Relaxed structures from a DFT study of CH2NCH2 adsorbed on Hf/N-terminated HfN(100)

They can include metastable forms and reference structures, such as a clean host or a free molecule. Learned potentials proposed many of the starting structures, and made any amorphous part.

A slab (C2H4Hf40N41), relaxed in rev-vdW-DF2 with the first 40 atoms held:
87
Lattice="10.1277 0 0 0 10.1277 0 0 0 25" pbc="T T F"
N 0.01 0 6
Hf 5.074 0 6
N 3.048 1.013 6
Hf 8.112 1.013 6
Hf 1.023 2.026 6
N 6.087 2.026 6
Hf 4.061 3.038 6
N 9.125 3.038 6
N 2.035 4.051 6
Hf 7.099 4.051 6
Hf 0.01 5.064 6
N 5.074 5.064 6
Hf 3.048 6.077 6
N 8.112 6.077 6
N 1.023 7.089 6
Hf 6.087 7.089 6
N 4.061 8.102 6
Hf 9.125 8.102 6
Hf 2.035 9.115 6
N 7.099 9.115 6
Hf 0.01 0 8.265
N 5.074 0 8.265
Hf 3.048 1.013 8.265
N 8.112 1.013 8.265
N 1.023 2.026 8.265
Hf 6.087 2.026 8.265
N 4.061 3.038 8.265
Hf 9.125 3.038 8.265
Hf 2.035 4.051 8.265
N 7.099 4.051 8.265
N 0.01 5.064 8.265
Hf 5.074 5.064 8.265
N 3.048 6.077 8.265
Hf 8.112 6.077 8.265
Hf 1.023 7.089 8.265
N 6.087 7.089 8.265
Hf 4.061 8.102 8.265
N 9.125 8.102 8.265
N 2.035 9.115 8.265
Hf 7.099 9.115 8.265
Hf 5.073 0.005 10.523
Hf 8.127 1.006 10.533
Hf 1.011 2.01 10.534
Hf 4.061 3.045 10.531
Hf 7.1 4.047 10.529
Hf 0.02 5.073 10.533
Hf 3.035 6.085 10.537
Hf 6.088 7.085 10.525
Hf 9.146 8.113 10.517
Hf 2.014 9.112 10.521
N 3.044 1.009 10.556
N 6.09 2.024 10.553
N 9.128 3.041 10.565
N 2.033 4.048 10.56
N 5.073 5.066 10.551
N 8.117 6.083 10.567
N 1.02 7.092 10.571
N 4.054 8.108 10.559
N 7.104 9.111 10.562
N 0.009 10.125 10.583
Hf 3.057 1.019 12.702
Hf 6.086 2.028 12.708
Hf 9.122 3.036 12.719
Hf 2.042 4.054 12.714
Hf 5.075 5.066 12.711
Hf 8.111 6.08 12.722
Hf 4.071 8.099 12.707
N 9.087 8.1 12.714
Hf 7.085 9.117 12.713
N 5.072 0.003 12.85
N 0.007 5.067 12.849
Hf 1.03 7.108 12.831
N 6.086 7.091 12.849
N 2.065 9.121 12.765
N 8.11 1.01 12.851
N 1.026 2.018 12.859
N 4.06 3.042 12.856
N 7.102 4.049 12.853
N 3.054 6.081 12.862
Hf 0.004 10.104 12.885
N 0.434 7.818 14.989
C 0.356 9.237 15.138
H 1.369 9.649 15.273
H 9.792 5.959 15.48
C 9.768 7.037 15.661
H 9.835 9.532 15.982
H 9.104 7.431 16.443

A slab (C2H4Hf40N41), relaxed in rev-vdW-DF2 with the first 40 atoms held:
87
Lattice="10.1277 0 0 0 10.1277 0 0 0 25" pbc="T T F"
N 0.01 0 6
Hf 5.074 0 6
N 3.048 1.013 6
Hf 8.112 1.013 6
Hf 1.023 2.026 6
N 6.087 2.026 6
Hf 4.061 3.038 6
N 9.125 3.038 6
N 2.035 4.051 6
Hf 7.099 4.051 6
Hf 0.01 5.064 6
N 5.074 5.064 6
Hf 3.048 6.077 6
N 8.112 6.077 6
N 1.023 7.089 6
Hf 6.087 7.089 6
N 4.061 8.102 6
Hf 9.125 8.102 6
Hf 2.035 9.115 6
N 7.099 9.115 6
Hf 0.01 0 8.265
N 5.074 0 8.265
Hf 3.048 1.013 8.265
N 8.112 1.013 8.265
N 1.023 2.026 8.265
Hf 6.087 2.026 8.265
N 4.061 3.038 8.265
Hf 9.125 3.038 8.265
Hf 2.035 4.051 8.265
N 7.099 4.051 8.265
N 0.01 5.064 8.265
Hf 5.074 5.064 8.265
N 3.048 6.077 8.265
Hf 8.112 6.077 8.265
Hf 1.023 7.089 8.265
N 6.087 7.089 8.265
Hf 4.061 8.102 8.265
N 9.125 8.102 8.265
N 2.035 9.115 8.265
Hf 7.099 9.115 8.265
Hf 5.063 0.021 10.517
Hf 8.102 1.023 10.533
Hf 1.038 2.014 10.534
Hf 4.064 3.017 10.521
Hf 7.091 4.038 10.537
Hf 0.003 5.064 10.531
Hf 3.043 6.076 10.523
Hf 6.091 7.091 10.525
Hf 9.129 8.103 10.529
Hf 2.042 9.13 10.533
N 0.007 0.003 10.565
N 3.051 1.012 10.583
N 6.084 2.023 10.571
N 9.128 3.035 10.56
N 2.039 4.047 10.556
N 5.068 5.057 10.559
N 8.11 6.076 10.551
N 1.024 7.093 10.553
N 4.065 8.107 10.562
N 7.093 9.12 10.567
Hf 9.121 3.045 12.714
Hf 2.029 4.061 12.702
Hf 5.077 5.074 12.707
Hf 8.11 6.078 12.711
Hf 1.02 7.089 12.708
Hf 4.059 8.088 12.713
Hf 7.096 9.114 12.721
Hf 0.012 10.125 12.719
N 5.076 10.09 12.717
Hf 6.067 2.033 12.831
N 4.054 3.069 12.764
N 3.045 6.075 12.85
N 6.085 7.09 12.849
Hf 3.071 1.007 12.885
N 8.109 1.01 12.85
N 1.03 2.03 12.859
N 7.095 4.057 12.863
N 0.006 5.063 12.856
N 9.127 8.105 12.853
N 2.038 9.113 12.851
N 5.352 1.45 14.991
C 3.933 1.368 15.137
H 3.518 2.381 15.268
H 7.213 0.692 15.494
C 6.135 0.666 15.674
H 3.638 0.721 15.983
H 5.741 0.009 16.462

A slab (C2H4Hf40N41), relaxed in rev-vdW-DF2 with the first 40 atoms held:
87
Lattice="10.1277 0 0 0 10.1277 0 0 0 25" pbc="T T F"
N 0.01 0 6
Hf 5.074 0 6
N 3.048 1.013 6
Hf 8.112 1.013 6
Hf 1.023 2.026 6
N 6.087 2.026 6
Hf 4.061 3.038 6
N 9.125 3.038 6
N 2.035 4.051 6
Hf 7.099 4.051 6
Hf 0.01 5.064 6
N 5.074 5.064 6
Hf 3.048 6.077 6
N 8.112 6.077 6
N 1.023 7.089 6
Hf 6.087 7.089 6
N 4.061 8.102 6
Hf 9.125 8.102 6
Hf 2.035 9.115 6
N 7.099 9.115 6
Hf 0.01 0 8.265
N 5.074 0 8.265
Hf 3.048 1.013 8.265
N 8.112 1.013 8.265
N 1.023 2.026 8.265
Hf 6.087 2.026 8.265
N 4.061 3.038 8.265
Hf 9.125 3.038 8.265
Hf 2.035 4.051 8.265
N 7.099 4.051 8.265
N 0.01 5.064 8.265
Hf 5.074 5.064 8.265
N 3.048 6.077 8.265
Hf 8.112 6.077 8.265
Hf 1.023 7.089 8.265
N 6.087 7.089 8.265
Hf 4.061 8.102 8.265
N 9.125 8.102 8.265
N 2.035 9.115 8.265
Hf 7.099 9.115 8.265
Hf 8.106 1.019 10.519
Hf 1.034 2.021 10.53
Hf 4.057 3.025 10.532
Hf 7.104 4.053 10.536
Hf 0.017 5.074 10.531
Hf 3.047 6.089 10.525
Hf 6.075 7.094 10.532
Hf 9.141 8.09 10.526
Hf 2.05 9.107 10.499
Hf 5.056 10.122 10.523
N 3.043 1.008 10.598
N 6.081 2.02 10.556
N 9.133 3.039 10.557
N 2.041 4.054 10.57
N 5.068 5.062 10.564
N 8.116 6.079 10.56
N 1.027 7.094 10.597
N 4.06 8.102 10.569
N 7.098 9.116 10.565
N 0.011 10.125 10.565
N 1.997 9.134 12.623
Hf 0 0.007 12.717
Hf 6.09 2.031 12.708
Hf 9.123 3.036 12.708
Hf 2.037 4.038 12.718
Hf 5.089 5.061 12.711
Hf 8.12 6.076 12.717
Hf 7.105 9.111 12.708
N 8.111 1.013 12.848
N 1.018 2.025 12.845
N 3.059 6.058 12.807
Hf 4.064 8.1 12.839
N 9.125 8.108 12.842
N 5.089 10.125 12.806
Hf 3.037 0.964 12.861
N 4.061 3.024 12.86
N 7.104 4.051 12.863
N 0.025 5.071 12.859
Hf 1.055 7.126 12.862
N 6.1 7.083 12.86
N 3.135 8.556 14.874
C 2.027 7.777 15.171
C 3.097 9.908 15.171
H 4.095 0.219 15.318
H 2.276 6.717 15.325
H 2.365 0.084 15.934
H 1.348 8.182 15.936

A slab (C2H4Hf40N41), relaxed in rev-vdW-DF2 with the first 40 atoms held:
87
Lattice="10.1277 0 0 0 10.1277 0 0 0 25" pbc="T T F"
N 0.01 0 6
Hf 5.074 0 6
N 3.048 1.013 6
Hf 8.112 1.013 6
Hf 1.023 2.026 6
N 6.087 2.026 6
Hf 4.061 3.038 6
N 9.125 3.038 6
N 2.035 4.051 6
Hf 7.099 4.051 6
Hf 0.01 5.064 6
N 5.074 5.064 6
Hf 3.048 6.077 6
N 8.112 6.077 6
N 1.023 7.089 6
Hf 6.087 7.089 6
N 4.061 8.102 6
Hf 9.125 8.102 6
Hf 2.035 9.115 6
N 7.099 9.115 6
Hf 0.01 0 8.265
N 5.074 0 8.265
Hf 3.048 1.013 8.265
N 8.112 1.013 8.265
N 1.023 2.026 8.265
Hf 6.087 2.026 8.265
N 4.061 3.038 8.265
Hf 9.125 3.038 8.265
Hf 2.035 4.051 8.265
N 7.099 4.051 8.265
N 0.01 5.064 8.265
Hf 5.074 5.064 8.265
N 3.048 6.077 8.265
Hf 8.112 6.077 8.265
Hf 1.023 7.089 8.265
N 6.087 7.089 8.265
Hf 4.061 8.102 8.265
N 9.125 8.102 8.265
N 2.035 9.115 8.265
Hf 7.099 9.115 8.265
Hf 5.086 0.003 10.534
Hf 8.116 1.033 10.519
Hf 0.998 2.041 10.525
Hf 4.078 3.026 10.524
Hf 7.131 4.055 10.496
Hf 10.093 5.047 10.521
Hf 3.033 6.084 10.52
Hf 6.115 7.076 10.519
N 4.083 8.094 10.543
Hf 9.113 8.068 10.524
Hf 2.05 9.12 10.533
N 3.043 1.023 10.567
N 6.095 2.029 10.622
N 9.123 3.032 10.62
N 2.033 4.05 10.573
N 5.069 5.066 10.563
N 8.111 6.076 10.578
N 1.01 7.083 10.557
N 7.105 9.116 10.572
N 0.012 10.119 10.574
N 7.015 4.13 12.622
Hf 3.075 0.998 12.719
Hf 2.03 4.048 12.708
Hf 5.049 5.083 12.697
Hf 1.049 7.102 12.701
Hf 4.045 8.109 12.696
Hf 7.097 9.09 12.713
Hf 0.036 10.118 12.708
N 8.14 0.927 12.751
N 1.011 2.028 12.831
Hf 6.146 2.053 12.848
N 4.075 3.038 12.848
N 0.046 5.079 12.759
N 6.099 7.079 12.825
N 9.119 8.073 12.826
N 5.101 0.007 12.865
N 3.041 6.071 12.853
N 2.037 9.121 12.877
Hf 9.031 3.03 13.025
Hf 8.12 5.996 13.006
N 8.53 3.92 14.832
C 7.466 2.942 14.918
H 6.49 3.421 15.168
C 8.293 5.29 15.238
H 7.682 2.154 15.661
H 9.207 5.734 15.671
H 7.49 5.367 15.989

A slab (C2H4Hf40N41), relaxed in rev-vdW-DF2 with the first 40 atoms held:
87
Lattice="10.1277 0 0 0 10.1277 0 0 0 25" pbc="T T F"
N 0.01 0 6
Hf 5.074 0 6
N 3.048 1.013 6
Hf 8.112 1.013 6
Hf 1.023 2.026 6
N 6.087 2.026 6
Hf 4.061 3.038 6
N 9.125 3.038 6
N 2.035 4.051 6
Hf 7.099 4.051 6
Hf 0.01 5.064 6
N 5.074 5.064 6
Hf 3.048 6.077 6
N 8.112 6.077 6
N 1.023 7.089 6
Hf 6.087 7.089 6
N 4.061 8.102 6
Hf 9.125 8.102 6
Hf 2.035 9.115 6
N 7.099 9.115 6
Hf 0.01 0 8.265
N 5.074 0 8.265
Hf 3.048 1.013 8.265
N 8.112 1.013 8.265
N 1.023 2.026 8.265
Hf 6.087 2.026 8.265
N 4.061 3.038 8.265
Hf 9.125 3.038 8.265
Hf 2.035 4.051 8.265
N 7.099 4.051 8.265
N 0.01 5.064 8.265
Hf 5.074 5.064 8.265
N 3.048 6.077 8.265
Hf 8.112 6.077 8.265
Hf 1.023 7.089 8.265
N 6.087 7.089 8.265
Hf 4.061 8.102 8.265
N 9.125 8.102 8.265
N 2.035 9.115 8.265
Hf 7.099 9.115 8.265
Hf 5.069 0.014 10.533
Hf 8.105 0.997 10.52
Hf 1.035 2.042 10.524
N 6.095 2.047 10.543
Hf 4.058 3.051 10.534
Hf 7.113 4.079 10.519
Hf 0.006 5.096 10.496
Hf 3.028 6.08 10.519
Hf 6.121 7.078 10.524
Hf 9.142 8.058 10.521
Hf 2.02 9.09 10.525
N 3.038 1.008 10.567
N 9.123 3.034 10.563
N 2.032 4.059 10.621
N 5.073 5.07 10.572
N 8.113 6.076 10.578
N 1.029 7.088 10.62
N 4.07 8.104 10.574
N 7.106 9.102 10.557
N 0.011 10.125 10.573
N 10.059 4.98 12.622
Hf 3.063 1.039 12.719
Hf 6.08 2.009 12.696
Hf 9.106 3.014 12.697
Hf 5.098 5.061 12.713
Hf 4.071 8.128 12.708
Hf 7.087 9.141 12.701
Hf 0.012 10.121 12.708
N 1.023 2.039 12.848
Hf 2.008 4.109 12.847
N 7.11 4.063 12.825
N 3.134 6.104 12.75
N 6.115 7.084 12.827
N 9.11 8.138 12.76
N 2.033 9.103 12.831
N 5.067 0.001 12.877
N 8.118 1.005 12.854
N 4.054 3.065 12.865
Hf 8.191 6.084 13.005
Hf 1.03 6.995 13.027
N 0.142 6.493 14.834
C 1.122 5.43 14.918
H 0.647 4.453 15.173
C 8.9 6.251 15.237
H 1.917 5.649 15.654
H 8.454 7.162 15.675
H 8.822 5.444 15.982
